Relaxed surfaces of SbVO5 (C2/c)

Miller indices refer to the conventional cell with roughly a = 7.0 Å, b = 8.4 Å, c = 7.2 Å, beta = 115.5°. A slab's termination, or an adsorbate's site, needn't be the most stable one. Unless it was free, the lattice is the bulk crystal's, which may come from another functional.

A (110) slab (30 O, 6 Sb and 6 V atoms), relaxed in r2SCAN+rVV10:
42
Lattice="5.5455 0 0 -1.7775 6.9312 0 0 0 31.4816" pbc="T T F"
O -0.13 3.012 7.25
V -0.473 3.294 8.756
O 3.513 4.096 8.873
O 0.766 4.262 9.549
O 4.799 1.762 9.626
O 2.606 6.223 10.233
Sb 2.454 4.297 10.483
Sb 3.524 0.895 10.746
O 2.306 2.361 10.818
O 0.138 6.781 11.342
O 4.068 4.433 11.71
O 1.324 4.537 12.167
V -0.145 5.371 12.278
O 4.374 1.072 12.478
O -0.353 5.85 13.921
V 3.968 1.562 14.074
O 2.463 2.34 14.113
O -0.35 2.62 14.651
O 3.75 0.182 15.025
O 1.511 4.5 15.508
Sb 1.302 2.605 15.741
Sb 0.413 6.071 15.741
O 1.092 0.71 15.974
O -1.147 5.029 16.456
O 2.953 2.591 16.831
O 0.141 2.87 17.369
V 4.181 3.648 17.408
O 1.178 6.291 17.56
O 3.774 4.139 19.004
V 0.971 6.771 19.204
O 1.279 0.674 19.314
O 4.081 0.777 19.772
O 0.688 5.361 20.139
O 0.297 2.849 20.664
Sb -0.921 4.316 20.736
Sb 0.149 0.913 20.999
O 3.765 5.919 21.248
O 1.837 0.948 21.932
O 3.349 3.448 21.856
O 4.636 1.114 22.609
V 3.076 1.916 22.726
O 2.733 2.199 24.231

A (100) slab (40 O, 8 Sb and 8 V atoms), relaxed in r2SCAN+rVV10:
56
Lattice="7.1555 0 0 0 8.6268 0 0 0 26.731" pbc="T T F"
O 1.465 0.436 7.28
O 5.042 8.191 7.28
O 2.993 2.638 7.842
O 6.571 5.989 7.842
V 1.815 1.447 8.43
O 5.276 3.648 8.441
O 1.699 4.978 8.441
V 5.393 7.18 8.43
Sb 3.478 4.285 8.743
Sb 7.056 4.342 8.743
O 0.424 2.499 8.777
O 4.002 6.128 8.777
O 2.415 0.615 9.865
O 5.993 8.012 9.865
O 3.286 3.905 10.622
O 6.864 4.722 10.622
O 5.142 1.838 11.17
O 1.565 6.789 11.17
Sb 2.177 0.012 11.688
Sb 5.755 8.614 11.688
O 0.384 0.712 11.756
V 3.971 2.855 11.849
V 0.393 5.771 11.849
O 3.962 7.915 11.756
O 2.778 1.804 12.411
O 6.356 6.823 12.411
O 4.651 3.756 13.122
O 1.073 4.871 13.122
O 5.528 0.558 13.609
O 1.95 8.069 13.609
O 0.245 2.51 14.32
O 3.822 6.117 14.32
V 6.208 1.458 14.882
V 2.63 7.169 14.882
O 2.639 3.602 14.975
Sb 0.845 4.301 15.043
Sb 4.423 4.326 15.043
O 6.216 5.025 14.975
O 5.036 2.475 15.561
O 1.458 6.152 15.561
O 6.892 0.409 16.109
O 3.314 8.218 16.109
O 0.608 3.698 16.866
O 4.186 4.928 16.866
Sb 6.7 0.029 17.988
O 2.598 1.814 17.954
O 6.176 6.813 17.954
Sb 3.122 8.598 17.988
O 4.902 0.665 18.29
V 1.208 2.866 18.301
V 4.786 5.761 18.301
O 1.324 7.962 18.29
O 0.03 1.676 18.889
O 3.608 6.951 18.889
O 1.558 3.878 19.451
O 5.136 4.749 19.451

A (11-1) slab (30 O, 6 Sb and 6 V atoms), relaxed in r2SCAN+rVV10 with the first 17 atoms held:
42
Lattice="5.5455 0 0 2.6032 7.32 0 0 0 28.8183" pbc="T T F"
O 5.781 2.305 11.669
O 2.627 3.84 11.802
O 5.583 5.006 12.148
Sb 6.571 3.58 12.971
O 2.014 2.153 13.794
O 4.969 3.319 14.14
O 1.816 4.854 14.273
O 5.768 7.157 14.505
O 0.389 0.1 14.637
V 7.206 6.401 14.994
Sb 1.914 1.113 15.405
V 4.771 3.144 15.816
O 3.44 2.125 16.174
O 6.209 2.388 16.305
O 4.616 4.692 16.537
O 7.008 6.227 16.67
O 1.815 0.073 17.017
O 2.125 1.581 6.471
Sb 2.257 1.186 8.212
O 5.823 7.001 8.844
O 0.569 1.062 9.194
O 3.11 2.502 9.361
O 6.913 4.705 9.624
O 4.115 5.12 9.788
V 2.843 4.039 10.145
Sb 5.714 6.026 10.547
V 0.425 0.797 10.921
O 7.286 7.034 11.221
O 1.919 0.106 11.33
Sb 5.395 5.967 17.908
O 6.451 4.442 18.483
O 3.885 5.538 19.052
O 6.237 7.069 19.249
O 4.726 2.409 19.406
O 1.851 1.946 19.797
V 3.5 1.312 20.059
Sb 6.252 3.445 20.076
V 3.611 5.26 20.76
O 2.147 4.323 21.052
O 5.054 4.347 21.297
O 3.57 6.631 21.549
O 3.791 1.125 21.589
